Relaxed point defects in Ge3F8 (P21/c)

Each is one defect in a periodic cell, named by the atoms that it adds and removes. Nearby atoms may have rearranged, and its site needn't be the most stable one. Unless it was free, the lattice is the bulk crystal's, which may come from another functional.

V in place of one Ge atom (F64Ge23V, charge -2, atomic moments summing to 2.8 μB), loosely relaxed in HSE06:
88
Lattice="0 -10.077 0 9.7193 -5.0385 -0.0039 0.1651 0 11.6969" pbc="T T T"
V 0.001 -10.075 -0.001
Ge 4.847 -5.053 0.016
Ge 0.001 -5.036 0.002
F 6.323 -9.112 0.41
F 6.297 -4.105 0.431
F 1.65 -8.937 0.543
F 1.475 -4.156 0.492
F 5.675 -11.585 0.645
F 0.747 -6.609 0.604
F 0.945 -1.68 0.642
F 5.636 -6.575 0.686
F 4.168 -9.754 1.619
F 8.986 -9.839 1.626
F 4.148 -4.741 1.65
Ge 2.211 -7.506 1.688
F 8.976 -4.984 1.942
Ge 2.223 -2.22 1.886
Ge 7.124 -12.127 2.018
Ge 7.156 -7.08 2.061
F 1.689 -10.577 2.86
F 6.529 -10.481 2.899
F 0.78 -8.087 2.863
F 5.676 -7.974 2.94
F 1.711 -5.444 2.949
F 6.478 -5.447 2.913
F 5.655 -2.919 2.915
F 0.791 -2.974 2.967
Ge 0.14 -9.794 3.702
Ge 5.085 -9.594 3.905
Ge 0.341 -4.711 3.891
Ge 5.017 -4.571 3.858
F 8.034 -12.301 4.151
F 8.024 -7.228 4.175
F 3.331 -7.314 4.256
F 3.308 -2.27 4.279
F 6.511 -4.016 5.137
F 1.801 -9.131 5.219
F 6.545 -9.038 5.156
F 1.763 -4.081 5.249
F 5.899 -11.605 5.35
F 1.122 -6.65 5.431
F 5.863 -6.572 5.351
F 1.113 -1.617 5.451
Ge 7.336 -12.573 5.812
Ge 2.552 -7.635 5.834
Ge 7.335 -7.478 5.858
Ge 2.551 -2.539 5.878
F 8.773 -13.496 6.24
F 4.024 -8.539 6.341
F 8.765 -8.462 6.262
F 3.988 -3.507 6.342
F 8.123 -11.031 6.443
F 3.341 -6.074 6.536
F 8.086 -5.98 6.473
F 3.375 -11.096 6.555
F 6.579 -12.842 7.413
F 6.556 -7.797 7.437
F 1.862 -7.884 7.517
F 1.854 -2.812 7.54
Ge 4.869 -10.541 7.834
Ge 9.546 -10.401 7.8
Ge 4.801 -5.518 7.787
Ge 9.747 -5.318 7.989
F 9.095 -12.138 8.725
F 8.176 -9.668 8.743
F 4.232 -12.193 8.777
F 3.408 -9.665 8.779
F 4.21 -7.138 8.752
F 9.106 -7.025 8.828
F 3.357 -4.631 8.793
F 8.197 -4.535 8.831
Ge 2.731 -8.033 9.631
F 0.91 -10.128 9.75
Ge 2.762 -2.985 9.674
Ge 7.662 -12.893 9.806
F 5.739 -10.371 10.042
Ge 7.676 -7.606 10.004
F 5.718 -5.359 10.073
F 0.899 -5.273 10.068
F 8.942 -13.432 11.049
F 4.25 -8.538 11.006
F 4.212 -3.527 11.046
F 9.139 -8.504 11.088
F 8.237 -6.175 11.148
F 8.412 -10.956 11.201
F 3.589 -11.007 11.26
F 3.563 -6 11.282
Ge 5.04 -10.059 11.677

V in place of one Ge atom (F64Ge23V, charge -3, atomic moments summing to 1.9 μB), loosely relaxed in HSE06:
88
Lattice="0 -10.077 0 9.7193 -5.0385 -0.0039 0.1651 0 11.6969" pbc="T T T"
Ge 9.679 -10.1 0.033
Ge 4.857 -5.096 0.029
F 6.372 -9.207 0.419
F 1.51 -8.99 0.468
F 1.461 -4.202 0.47
F 6.444 -3.905 0.611
F 5.548 -11.626 0.703
F 0.607 -6.636 0.743
F 0.905 -1.622 0.654
F 5.895 -6.74 0.816
F 8.973 -9.753 1.646
F 4.168 -9.682 1.615
F 8.971 -4.834 1.706
Ge 7.049 -12.472 1.763
Ge 2.177 -7.292 1.863
Ge 2.247 -2.138 1.905
F 4.174 -4.93 1.958
Ge 7.218 -7.2 2.08
F 1.682 -10.537 2.858
F 0.758 -8.068 2.914
F 1.619 -5.523 2.877
F 0.837 -2.986 2.917
F 5.662 -3.03 2.938
F 6.568 -10.493 2.959
F 5.76 -8.021 3.045
F 6.582 -5.526 2.972
Ge 5.011 -4.733 3.802
Ge 0.222 -9.73 3.856
Ge 5.215 -9.729 3.935
Ge 0.259 -4.684 3.883
F 8.147 -12.348 4.211
F 3.205 -7.284 4.169
F 3.261 -2.256 4.177
F 8.174 -7.323 4.319
F 1.705 -9.092 5.111
F 1.731 -4.06 5.135
F 6.633 -4.079 5.201
F 6.62 -9.105 5.294
F 0.999 -6.616 5.286
F 1.08 -1.581 5.319
F 5.961 -11.673 5.375
F 5.969 -6.644 5.421
Ge 7.403 -12.645 5.817
Ge 2.469 -7.532 5.808
Ge 2.525 -2.513 5.8
Ge 7.408 -7.545 5.938
F 8.867 -13.542 6.297
F 3.917 -8.483 6.271
F 3.952 -3.445 6.272
F 3.306 -11.05 6.441
F 8.834 -8.54 6.397
F 8.161 -11.074 6.499
F 3.169 -6.02 6.453
F 8.228 -6.048 6.564
F 1.679 -7.876 7.379
F 1.761 -2.786 7.402
F 6.675 -12.902 7.456
F 6.649 -7.793 7.55
Ge 4.765 -10.454 7.8
Ge 9.566 -10.416 7.81
Ge 4.922 -5.383 7.902
Ge 0.133 -0.372 7.947
F 4.226 -12.163 8.696
F 9.042 -12.105 8.734
F 3.385 -9.704 8.713
F 8.21 -9.605 8.825
F 9.141 -7.094 8.813
F 4.188 -6.999 8.842
F 8.356 -4.538 8.754
F 3.392 -4.533 8.863
F 5.934 -5.14 9.502
Ge 7.63 -13.005 9.69
Ge 2.789 -2.872 9.733
F 0.896 -10.295 9.904
Ge 2.746 -7.744 9.918
Ge 7.709 -7.74 9.908
F 5.731 -10.437 10.079
F 0.829 -5.363 10.106
F 8.989 -13.485 10.979
F 4.353 -8.491 10.981
F 4.065 -3.278 11.048
F 9.141 -8.51 11.086
F 8.371 -6.087 11.132
F 3.077 -6.394 11.203
F 8.366 -10.975 11.267
F 3.517 -10.879 11.272
V 0.173 -10.059 11.68
Ge 5.032 -10.047 11.691

Cr in place of one Ge atom (CrF64Ge23, charge +2, atomic moments summing to 1.8 μB), loosely relaxed in r2SCAN+rVV10:
88
Lattice="0 -10.077 0 9.7193 -5.0385 -0.0039 0.1651 0 11.6969" pbc="T T T"
Cr 0.001 -10.073 0
Ge 0.001 -5.036 -0.001
Ge 4.87 -5.034 0.006
F 1.424 -9.138 0.4
F 1.443 -4.049 0.388
F 6.294 -9.139 0.462
F 6.325 -4.093 0.472
F 5.644 -11.643 0.631
F 5.686 -6.585 0.64
F 0.851 -6.547 0.682
F 0.782 -1.505 0.694
F 4.125 -9.844 1.633
F 9.029 -9.766 1.645
F 4.146 -4.791 1.646
F 8.992 -4.713 1.605
Ge 7.079 -12.188 1.907
Ge 7.093 -7.135 1.969
Ge 2.311 -6.994 2.03
Ge 2.253 -2.03 2.088
F 6.536 -10.535 2.88
F 1.698 -10.448 2.923
F 5.67 -8.002 2.917
F 0.862 -7.938 2.944
F 6.554 -5.486 2.904
F 1.707 -5.381 2.932
F 5.681 -2.971 2.954
F 0.787 -2.888 2.975
Ge 5.121 -9.665 3.845
Ge 0.278 -9.537 3.934
Ge 0.206 -4.559 3.877
Ge 5.155 -4.609 3.915
F 8.096 -12.364 4.19
F 8.054 -7.328 4.164
F 3.251 -7.232 4.237
F 3.165 -2.226 4.173
F 1.729 -9.066 5.215
F 6.538 -9.131 5.162
F 6.567 -4.08 5.217
F 1.655 -4.03 5.211
F 5.94 -11.669 5.441
F 1.079 -6.592 5.443
F 5.91 -6.617 5.379
F 1.043 -1.525 5.421
Ge 7.407 -12.607 5.841
Ge 7.348 -7.59 5.816
Ge 2.479 -2.506 5.85
Ge 2.539 -7.522 5.876
F 3.946 -3.444 6.248
F 8.844 -13.587 6.27
F 3.979 -8.495 6.31
F 8.808 -8.52 6.253
F 8.23 -11.081 6.479
F 3.321 -11.034 6.475
F 3.35 -5.982 6.531
F 8.157 -6.046 6.478
F 6.72 -12.885 7.517
F 6.634 -7.878 7.454
F 1.837 -7.786 7.529
F 1.79 -2.749 7.5
Ge 4.734 -10.51 7.777
Ge 9.678 -10.548 7.811
Ge 9.607 -5.572 7.759
Ge 4.766 -5.448 7.85
F 9.1 -12.22 8.715
F 4.206 -12.145 8.738
F 8.178 -9.728 8.759
F 3.334 -9.629 8.786
F 9.023 -7.171 8.75
F 4.216 -7.111 8.775
F 8.188 -4.66 8.77
F 3.35 -4.579 8.812
Ge 7.636 -13.078 9.605
Ge 7.574 -8.116 9.663
Ge 2.793 -7.983 9.72
Ge 2.806 -2.926 9.788
F 5.742 -10.327 10.046
F 0.857 -5.342 10.047
F 0.895 -10.394 10.088
F 5.759 -5.27 10.058
F 9.104 -13.601 10.999
F 9.033 -8.561 11.012
F 4.202 -8.531 11.049
F 4.241 -3.473 11.062
F 3.561 -11.023 11.219
F 3.592 -5.977 11.231
F 8.443 -11.06 11.304
F 8.463 -5.968 11.291
Ge 5.017 -10.082 11.686

Cr in place of one Ge atom (CrF64Ge23, atomic moments summing to 3.5 μB), loosely relaxed in r2SCAN+rVV10:
88
Lattice="0 -10.077 0 9.7193 -5.0385 -0.0039 0.1651 0 11.6969" pbc="T T T"
Ge 0.064 -10.038 0.096
F 6.34 -4.088 0.444
F 1.43 -4.01 0.373
F 6.315 -9.139 0.452
F 0.889 -6.477 0.495
F 1.487 -9.078 0.593
F 5.698 -6.589 0.638
F 5.668 -11.629 0.661
F 0.836 -1.501 0.743
F 4.152 -9.807 1.63
F 9.024 -9.806 1.59
F 4.178 -4.782 1.612
F 9.131 -14.764 1.84
Ge 2.256 -6.912 1.918
Ge 7.122 -12.169 1.965
Ge 7.131 -7.153 1.963
Ge 2.284 -2.191 2.039
F 0.646 -7.44 2.829
F 6.563 -10.525 2.914
F 5.663 -7.995 2.943
F 6.566 -5.478 2.891
F 1.81 -5.223 2.856
F 5.688 -2.966 2.95
F 1.817 -10.694 2.976
F 0.747 -2.928 2.99
Cr 0.493 -9.335 3.472
Ge 5.078 -9.655 3.836
Ge 0.247 -4.617 3.858
Ge 5.101 -4.631 3.852
F 8.102 -12.498 4.219
F 3.155 -7.263 4.175
F 8.063 -7.299 4.23
F 3.233 -2.377 4.258
F 1.573 -9.041 5.088
F 6.535 -9.145 5.183
F 6.525 -4.138 5.23
F 1.631 -4.083 5.257
F 5.934 -11.725 5.409
F 5.873 -6.667 5.41
F 1.015 -6.585 5.396
F 1.057 -1.579 5.461
Ge 2.452 -7.568 5.815
Ge 7.328 -7.608 5.847
Ge 7.367 -12.687 5.866
Ge 2.474 -2.559 5.892
F 3.883 -8.556 6.21
F 8.806 -13.654 6.324
F 8.782 -8.545 6.303
F 3.916 -3.527 6.361
F 3.325 -11.098 6.506
F 8.179 -11.139 6.489
F 8.102 -6.058 6.543
F 3.272 -6.046 6.496
F 1.746 -7.882 7.444
F 6.655 -12.928 7.515
F 6.608 -7.904 7.486
F 1.771 -2.807 7.544
Ge 4.785 -10.562 7.791
Ge 9.632 -10.529 7.789
Ge 9.598 -5.489 7.75
Ge 4.729 -5.45 7.775
F 4.22 -12.187 8.745
F 4.189 -7.145 8.714
F 9.096 -12.184 8.766
F 3.35 -9.668 8.768
F 8.166 -9.676 8.763
F 9.014 -7.129 8.76
F 3.322 -4.628 8.812
F 8.245 -4.614 8.858
Ge 7.552 -8.03 9.649
Ge 2.783 -8.022 9.699
Ge 7.664 -13.036 9.761
Ge 2.769 -2.949 9.752
F 5.793 -5.32 10.041
F 0.853 -5.187 9.969
F 5.768 -10.37 10.06
F 0.925 -10.32 10.165
F 4.24 -8.547 11.016
F 9.016 -8.485 11.026
F 4.264 -3.501 11.021
F 9.122 -13.548 11.158
F 3.585 -11.032 11.241
F 8.443 -11.005 11.2
F 3.614 -5.985 11.224
F 8.461 -5.91 11.465
Ge 9.867 -10.007 11.621
Ge 5.034 -10.088 11.689
Ge 5.068 -5.044 11.669

Cr in place of one Ge atom (CrF64Ge23, charge -2, atomic moments summing to 3.6 μB), loosely relaxed in r2SCAN+rVV10:
88
Lattice="0 -10.077 0 9.7193 -5.0385 -0.0039 0.1651 0 11.6969" pbc="T T T"
Ge 9.698 -10.085 0.014
Ge 4.842 -5.059 0.005
F 6.359 -9.193 0.419
F 1.527 -9.008 0.516
F 1.452 -4.148 0.495
F 6.377 -3.987 0.527
F 0.71 -6.631 0.64
F 0.887 -1.582 0.622
F 5.585 -11.644 0.658
F 5.781 -6.68 0.702
F 8.965 -9.826 1.637
F 4.151 -9.736 1.605
F 8.995 -4.869 1.742
Ge 2.19 -7.347 1.794
F 4.123 -4.866 1.844
Ge 7.049 -12.314 1.879
Ge 2.237 -2.136 1.893
Ge 7.182 -7.116 1.985
F 6.523 -10.565 2.88
F 1.682 -10.538 2.872
F 0.766 -8.042 2.908
F 1.637 -5.546 2.865
F 6.539 -5.488 2.918
F 0.834 -2.987 2.91
F 5.626 -2.982 2.933
F 5.766 -8.022 2.967
Ge 0.192 -9.717 3.794
Ge 4.996 -4.68 3.787
Ge 5.185 -9.67 3.914
Ge 0.304 -4.702 3.877
F 8.096 -12.32 4.223
F 3.263 -7.305 4.204
F 3.29 -2.228 4.221
F 8.156 -7.248 4.267
F 1.778 -4.078 5.134
F 1.698 -9.084 5.166
F 6.636 -9.088 5.199
F 6.557 -4.048 5.182
F 1.074 -1.59 5.343
F 5.915 -11.62 5.374
F 1.072 -6.591 5.36
F 5.949 -6.615 5.395
Ge 7.344 -12.613 5.839
Ge 2.517 -7.564 5.825
Ge 2.523 -2.515 5.824
Ge 7.41 -7.519 5.89
F 8.809 -13.51 6.329
F 3.962 -8.528 6.299
F 8.839 -8.512 6.345
F 3.964 -3.448 6.32
F 3.279 -11.041 6.52
F 8.112 -11.041 6.525
F 3.32 -6.037 6.488
F 8.213 -6.009 6.552
F 1.751 -2.813 7.426
F 6.594 -12.864 7.465
F 1.78 -7.831 7.455
F 6.649 -7.802 7.497
Ge 4.759 -10.476 7.821
Ge 9.549 -10.424 7.812
Ge 4.827 -5.418 7.855
Ge 9.752 -5.374 7.931
F 4.153 -12.139 8.74
F 4.223 -7.092 8.745
F 9.03 -12.116 8.772
F 3.379 -9.597 8.794
F 8.217 -9.568 8.837
F 9.149 -7.077 8.798
F 3.323 -4.589 8.787
F 8.238 -4.567 8.802
Ge 2.726 -2.934 9.722
Ge 7.632 -13.001 9.791
Ge 2.804 -7.871 9.797
F 0.91 -10.227 9.929
Ge 7.708 -7.731 9.892
F 5.76 -5.243 9.887
F 5.738 -10.407 10.05
F 0.881 -5.296 10.09
F 9.025 -13.517 11.041
F 4.315 -8.499 11
F 4.084 -3.407 11.01
F 9.121 -8.498 11.098
F 8.39 -6.072 11.15
F 8.398 -10.992 11.223
F 3.537 -10.941 11.236
F 3.444 -6.136 11.194
Cr 0.18 -10.062 11.688
Ge 5.033 -10.069 11.679

Cr in place of one Ge atom (CrF64Ge23, charge -4, atomic moments summing to 1.8 μB), loosely relaxed in r2SCAN+rVV10:
88
Lattice="0 -10.077 0 9.7193 -5.0385 -0.0039 0.1651 0 11.6969" pbc="T T T"
Cr 9.705 -5.055 0.007
Ge 4.856 -5.034 0.009
F 6.378 -4.2 0.431
F 1.561 -9.128 0.549
F 1.582 -3.978 0.506
F 6.688 -8.826 0.597
F 0.886 -6.719 0.593
F 5.543 -6.612 0.708
F 0.789 -1.615 0.662
F 5.777 -11.821 0.756
F 4.166 -4.648 1.628
Ge 2.205 -7.494 1.735
F 8.991 -9.871 1.793
Ge 7.117 -7.394 1.801
F 8.988 -4.839 1.768
Ge 2.187 -2.275 1.869
Ge 7.111 -12.224 2.045
F 4.04 -9.936 2.134
F 1.545 -10.59 2.891
F 6.493 -10.564 2.906
F 0.757 -8.055 2.865
F 5.692 -8.065 2.908
F 1.658 -5.522 2.855
F 0.787 -3.017 2.913
F 6.516 -5.407 2.977
F 5.678 -2.953 3.041
Ge 0.076 -9.767 3.718
Ge 4.936 -9.724 3.819
Ge 0.263 -4.768 3.824
Ge 5.152 -4.679 3.952
F 3.281 -7.317 4.174
F 3.24 -2.218 4.214
F 8.128 -12.303 4.302
F 8.185 -7.233 4.265
F 1.709 -9.095 5.123
F 6.703 -9.077 5.218
F 1.758 -4.057 5.153
F 1.061 -6.613 5.306
F 6.604 -4.048 5.266
F 1.018 -1.591 5.348
F 5.926 -11.659 5.411
F 5.958 -6.61 5.378
Ge 2.495 -7.585 5.771
Ge 2.483 -2.497 5.841
Ge 7.374 -12.558 5.93
Ge 7.422 -7.558 5.868
F 3.944 -8.474 6.314
F 3.951 -3.447 6.317
F 8.82 -13.512 6.389
F 8.892 -8.46 6.382
F 3.27 -6.012 6.435
F 3.226 -11.057 6.498
F 8.164 -5.992 6.541
F 8.151 -11.034 6.585
F 1.735 -7.819 7.4
F 1.734 -2.82 7.45
F 6.605 -12.829 7.534
F 6.656 -7.811 7.491
Ge 4.714 -5.391 7.75
Ge 4.913 -10.405 7.891
Ge 9.718 -10.355 7.918
Ge 9.648 -5.306 7.872
F 4.161 -7.107 8.665
F 3.37 -4.637 8.733
F 4.214 -12.084 8.763
F 9.105 -12.097 8.839
F 3.34 -9.592 8.768
F 8.297 -9.555 8.823
F 9.117 -7.027 8.762
F 8.241 -4.561 8.833
Ge 2.709 -7.919 9.627
F 5.753 -10.217 9.684
Ge 7.71 -7.682 9.867
F 0.926 -5.228 9.904
Ge 2.797 -2.643 9.903
Ge 7.697 -12.734 9.97
F 0.893 -10.288 9.985
F 5.714 -5.417 10.086
F 4.037 -8.335 10.915
F 9.143 -8.37 10.978
F 4.337 -3.457 10.998
F 9.057 -13.507 11.111
F 3.329 -11.255 11.069
F 8.262 -11.1 11.134
F 8.329 -6.046 11.189
F 3.502 -5.87 11.289
Ge 5.031 -10.049 11.685
Ge 0.202 -5.005 11.689

Cr in place of one Ge atom (CrF64Ge23, charge -3, atomic moments summing to 2.7 μB), loosely relaxed in r2SCAN+rVV10:
88
Lattice="0 -10.077 0 9.7193 -5.0385 -0.0039 0.1651 0 11.6969" pbc="T T T"
Ge 9.673 -10.093 0.027
Ge 4.85 -5.091 0.022
F 6.383 -9.219 0.41
F 1.508 -8.986 0.484
F 1.452 -4.176 0.475
F 6.47 -3.895 0.625
F 0.871 -1.572 0.618
F 5.533 -11.639 0.699
F 0.625 -6.636 0.712
F 5.883 -6.753 0.807
F 8.956 -9.772 1.642
F 4.159 -9.669 1.596
F 8.988 -4.817 1.719
Ge 7.053 -12.472 1.76
Ge 2.17 -7.32 1.843
Ge 2.228 -2.114 1.9
F 4.168 -4.92 1.976
Ge 7.219 -7.186 2.066
F 1.666 -10.515 2.846
F 0.74 -8.04 2.913
F 1.608 -5.515 2.857
F 0.82 -2.962 2.884
F 5.67 -3.028 2.944
F 6.549 -10.487 2.96
F 5.764 -8.011 3.039
F 6.581 -5.516 2.96
Ge 0.181 -9.708 3.818
Ge 4.996 -4.733 3.8
Ge 5.205 -9.707 3.933
Ge 0.259 -4.693 3.878
F 8.153 -12.333 4.231
F 3.197 -7.275 4.162
F 3.26 -2.24 4.15
F 8.186 -7.32 4.317
F 1.68 -9.074 5.115
F 1.742 -4.056 5.101
F 6.646 -4.086 5.214
F 6.628 -9.108 5.286
F 0.989 -6.588 5.281
F 1.071 -1.572 5.293
F 5.951 -11.678 5.39
F 5.974 -6.644 5.411
Ge 7.4 -12.645 5.834
Ge 2.457 -7.522 5.807
Ge 2.52 -2.498 5.78
Ge 7.417 -7.543 5.94
F 8.872 -13.529 6.332
F 3.912 -8.475 6.277
F 3.952 -3.428 6.263
F 3.293 -11.029 6.43
F 8.846 -8.543 6.404
F 3.174 -6.003 6.448
F 8.144 -11.06 6.525
F 8.239 -6.044 6.576
F 1.673 -7.851 7.39
F 1.749 -2.78 7.384
F 6.674 -12.905 7.487
F 6.655 -7.791 7.558
Ge 4.757 -10.444 7.784
Ge 9.563 -10.412 7.812
Ge 4.911 -5.377 7.895
Ge 0.149 -0.366 7.97
F 4.207 -12.155 8.679
F 3.381 -9.694 8.708
F 9.034 -12.112 8.762
F 8.217 -9.595 8.836
F 9.158 -7.094 8.823
F 4.174 -6.999 8.818
F 8.346 -4.553 8.775
F 3.372 -4.535 8.844
F 5.896 -5.133 9.519
Ge 7.627 -13.02 9.693
Ge 2.776 -2.866 9.717
F 0.892 -10.273 9.915
Ge 2.741 -7.742 9.918
Ge 7.71 -7.716 9.91
F 5.739 -10.457 10.069
F 0.839 -5.342 10.101
F 9.016 -13.521 11.02
F 4.366 -8.481 10.959
F 4.056 -3.273 11.028
F 9.129 -8.495 11.094
F 8.369 -6.067 11.147
F 8.37 -10.99 11.245
F 3.098 -6.378 11.187
F 3.502 -10.87 11.253
Ge 5.032 -10.052 11.676
Cr 0.171 -10.05 11.682

Cr in place of one Ge atom (CrF64Ge23, charge -1, atomic moments summing to 2.7 μB), loosely relaxed in r2SCAN+rVV10:
88
Lattice="0 -10.077 0 9.7193 -5.0385 -0.0039 0.1651 0 11.6969" pbc="T T T"
Cr 0.001 -10.075 -0.001
Ge 0.001 -5.037 -0.001
Ge 4.847 -5.049 0.01
F 6.329 -9.109 0.399
F 6.301 -4.092 0.419
F 1.508 -9.027 0.544
F 1.47 -4.138 0.488
F 0.75 -6.624 0.595
F 0.899 -1.592 0.604
F 5.677 -11.588 0.681
F 5.65 -6.57 0.702
F 8.985 -9.844 1.628
F 4.161 -9.736 1.617
F 4.147 -4.713 1.643
Ge 2.18 -7.391 1.782
F 8.983 -4.936 1.759
Ge 2.254 -2.145 1.861
Ge 7.139 -12.086 2.025
Ge 7.153 -7.051 2.02
F 5.683 -12.97 2.94
F 1.694 -10.558 2.878
F 6.55 -10.439 2.905
F 0.747 -8.063 2.91
F 1.666 -5.567 2.862
F 6.544 -5.407 2.906
F 0.853 -3.004 2.911
F 5.693 -7.926 2.964
Ge 0.191 -9.762 3.777
Ge 5.104 -9.558 3.912
Ge 0.335 -4.699 3.862
Ge 5.079 -4.547 3.862
F 8.066 -12.23 4.221
F 3.269 -7.375 4.219
F 8.094 -7.216 4.211
F 3.316 -2.275 4.236
F 1.692 -9.152 5.186
F 6.568 -9.023 5.19
F 1.802 -4.127 5.152
F 6.563 -4.002 5.158
F 5.888 -11.591 5.378
F 1.082 -6.646 5.386
F 5.924 -6.543 5.377
F 1.097 -1.651 5.383
Ge 2.503 -7.639 5.826
Ge 2.551 -2.57 5.837
Ge 7.336 -12.541 5.855
Ge 7.383 -7.474 5.866
F 8.789 -13.461 6.308
F 3.963 -8.57 6.315
F 8.804 -8.466 6.307
F 3.999 -3.52 6.313
F 3.323 -11.11 6.534
F 8.085 -10.985 6.54
F 3.319 -6.089 6.501
F 8.194 -5.96 6.506
F 6.571 -12.835 7.456
F 1.793 -7.896 7.482
F 6.616 -7.737 7.473
F 1.821 -2.882 7.471
Ge 4.807 -10.564 7.83
Ge 9.552 -10.412 7.829
Ge 4.782 -5.554 7.779
Ge 9.696 -5.35 7.915
F 4.193 -7.186 8.728
F 9.034 -12.108 8.781
F 3.342 -9.705 8.786
F 8.22 -9.545 8.83
F 9.138 -7.049 8.782
F 3.336 -4.673 8.786
F 8.193 -4.554 8.814
F 4.203 -2.142 8.751
Ge 2.733 -8.06 9.672
Ge 2.747 -3.026 9.667
Ge 7.632 -12.965 9.83
F 0.903 -10.177 9.933
Ge 7.706 -7.722 9.909
F 5.739 -10.399 10.049
F 5.725 -5.376 10.076
F 0.902 -5.268 10.064
F 4.237 -8.542 10.99
F 4.209 -3.524 11.01
F 8.987 -13.52 11.088
F 9.137 -8.488 11.097
F 8.377 -6.085 11.148
F 8.417 -10.974 11.204
F 3.585 -11.02 11.273
F 3.558 -6.004 11.293
Ge 5.039 -10.063 11.683

Cr in place of one Ge atom (CrF64Ge23, charge +1, atomic moments summing to 2.7 μB), loosely relaxed in r2SCAN+rVV10:
88
Lattice="0 -10.077 0 9.7193 -5.0385 -0.0039 0.1651 0 11.6969" pbc="T T T"
Ge 9.712 -15.029 0.115
F 6.231 -9.147 0.446
F 1.422 -3.92 0.405
F 6.289 -4.056 0.466
F 5.569 -11.64 0.639
F 1.426 -9.064 0.581
F 5.64 -6.578 0.647
F 0.917 -6.413 0.574
F 0.698 -1.444 0.847
F 4.065 -9.809 1.627
F 9.033 -9.734 1.645
F 4.113 -4.778 1.608
Ge 7.043 -12.184 1.808
Ge 2.44 -6.792 1.839
Ge 7.084 -7.221 1.939
F 9.055 -14.665 1.955
Ge 2.219 -2.008 2.054
F 6.554 -10.542 2.839
F 0.853 -7.646 2.81
F 1.795 -5.242 2.838
F 6.56 -5.54 2.901
F 5.735 -3.031 2.927
F 1.611 -10.375 3.001
F 5.643 -8.044 2.955
F 0.774 -2.841 3.012
Cr 0.293 -9.191 3.582
Ge 5.11 -9.716 3.844
Ge 5.154 -4.656 3.892
Ge 0.255 -4.556 3.868
F 3.184 -7.244 4.135
F 8.519 -13.06 4.224
F 8.1 -7.344 4.248
F 3.184 -2.189 4.189
F 1.432 -8.942 5.099
F 6.288 -11.86 5.15
F 6.562 -9.203 5.186
F 1.676 -4.002 5.196
F 1.067 -6.472 5.347
F 6.655 -4.265 5.26
F 5.902 -6.721 5.422
F 1.051 -1.504 5.484
Ge 2.47 -7.492 5.772
Ge 2.499 -2.48 5.846
Ge 7.539 -12.851 5.888
Ge 7.353 -7.666 5.859
F 3.839 -8.552 6.16
F 3.965 -3.442 6.231
F 8.794 -8.629 6.318
F 8.378 -11.298 6.376
F 8.906 -13.81 6.502
F 3.362 -11.05 6.486
F 3.337 -6.003 6.451
F 8.148 -6.14 6.571
F 1.751 -7.779 7.406
F 6.697 -12.929 7.481
F 6.615 -7.959 7.494
F 1.827 -2.789 7.505
Ge 4.794 -10.549 7.827
Ge 9.67 -10.53 7.848
Ge 9.625 -5.569 7.835
Ge 4.767 -5.474 7.792
F 4.224 -12.185 8.726
F 3.316 -9.664 8.745
F 4.178 -7.153 8.697
F 9.116 -12.209 8.792
F 8.135 -9.751 8.769
F 8.998 -7.212 8.796
F 3.332 -4.628 8.767
F 8.218 -4.657 8.902
Ge 2.725 -8.015 9.64
Ge 7.641 -13.058 9.713
Ge 7.514 -8.091 9.652
Ge 2.746 -2.955 9.698
F 0.845 -5.15 10.018
F 5.683 -10.357 10.053
F 5.769 -5.323 10.054
F 0.832 -10.352 10.2
F 4.15 -8.531 11.017
F 4.232 -3.496 11.015
F 8.979 -8.462 11.063
F 9.061 -13.509 11.199
F 3.501 -11.029 11.229
F 3.566 -5.967 11.226
F 8.454 -10.968 11.272
F 8.371 -5.843 11.57
Ge 4.933 -10.066 11.68
Ge 9.87 -9.953 11.678
Ge 5.031 -5.027 11.667
